Relaxed crystal structures

CoScO3 (R3c), relaxed in r2SCAN+rVV10:
{"group": "R3c", "cell": {"a": 5.071, "c": 13.039}, "sites": [["Sc", "6a", 0, 0, 0], ["Co", "6a", 0, 0, 0.2128], ["O", "18b", 0.3926, 0.0173, 0.9533]]}

ScSbS3 (R3m), relaxed in vdW-DF-cx:
{"group": "R3m", "cell": {"a": 3.774, "c": 27.017}, "sites": [["Sc", "3a", 0, 0, 0], ["Sb", "3a", 0, 0, 0.202], ["S", "3a", 0, 0, 0.3785], ["S", "3a", 0, 0, 0.6073], ["S", "3a", 0, 0, 0.8146]]}

ScSnSe3 (R-3), relaxed in r2SCAN+rVV10:
{"group": "R-3", "cell": {"a": 6.789, "c": 19.795}, "sites": [["Sc", "6c", 0, 0, 0.3347], ["Sn", "6c", 0, 0, 0.0682], ["Se", "18f", 0.6701, -0.038, 0.2461]]}

ScSnS3 (R-3), relaxed in r2SCAN:
{"group": "R-3", "cell": {"a": 6.458, "c": 20.576}, "sites": [["Sc", "6c", 0, 0, 0.3243], ["Sn", "3a", 0, 0, 0], ["Sn", "3b", 0, 0, 0.5], ["S", "18f", 0.6526, -0.0041, 0.2637]]}

ScSnSe3 (R-3), relaxed in r2SCAN+rVV10:
{"group": "R-3", "cell": {"a": 6.713, "c": 21.026}, "sites": [["Sc", "6c", 0, 0, 0.3276], ["Sn", "3a", 0, 0, 0], ["Sn", "3b", 0, 0, 0.5], ["Se", "18f", 0.6614, -0.0006, 0.26]]}

ScSnS3 (C2/m), relaxed in r2SCAN:
{"group": "C2/m", "cell": {"a": 6.449, "b": 11.187, "c": 7.08, "beta": 107.6}, "sites": [["Sc", "4g", 0, 0.1635, 0], ["Sn", "2b", 0, 0.5, 0], ["Sn", "2c", 0, 0, 0.5], ["S", "4i", 0.2347, 0, 0.218], ["S", "8j", 0.2333, 0.3363, 0.2117]]}

ScSnS3 (R3), relaxed in r2SCAN+rVV10:
{"group": "R3", "cell": {"a": 6.633, "c": 17.691}, "sites": [["Sn", "3a", 0, 0, -0.004], ["Sn", "3a", 0, 0, 0.4788], ["Sc", "3a", 0, 0, 0.1924], ["Sc", "3a", 0, 0, 0.6839], ["S", "9b", -0.0506, 0.2653, 0.094], ["S", "9b", -0.0117, -0.3481, -0.0699]]}

ScSnS3 (P3112), relaxed in r2SCAN:
{"group": "P3_112", "cell": {"a": 6.452, "c": 20.186}, "sites": [["Sn", "3a", 0.1084, -0.1084, "1/3"], ["Sc", "3a", 0.4373, -0.4373, "1/3"], ["Sc", "3a", 0.7733, -0.7733, "1/3"], ["Sn", "3b", 0.4459, -0.4459, "5/6"], ["S", "6c", 0.1062, 0.2302, 0.4047], ["S", "6c", 0.435, 0.8943, 0.4059], ["S", "6c", 0.779, 0.5675, 0.404]]}

PbScS3 (R-3), relaxed in r2SCAN:
{"group": "R-3", "cell": {"a": 6.546, "c": 21.252}, "sites": [["Sc", "6c", 0, 0, 0.3261], ["Pb", "3a", 0, 0, 0], ["Pb", "3b", 0, 0, 0.5], ["S", "18f", 0.6556, -0.0145, 0.2648]]}

ScSnS3 (R-3), relaxed in r2SCAN+rVV10:
{"group": "R-3", "cell": {"a": 6.432, "c": 20.388}, "sites": [["Sc", "6c", 0, 0, 0.3244], ["Sn", "3a", 0, 0, 0], ["Sn", "3b", 0, 0, 0.5], ["S", "18f", 0.6542, -0.0031, 0.2628]]}
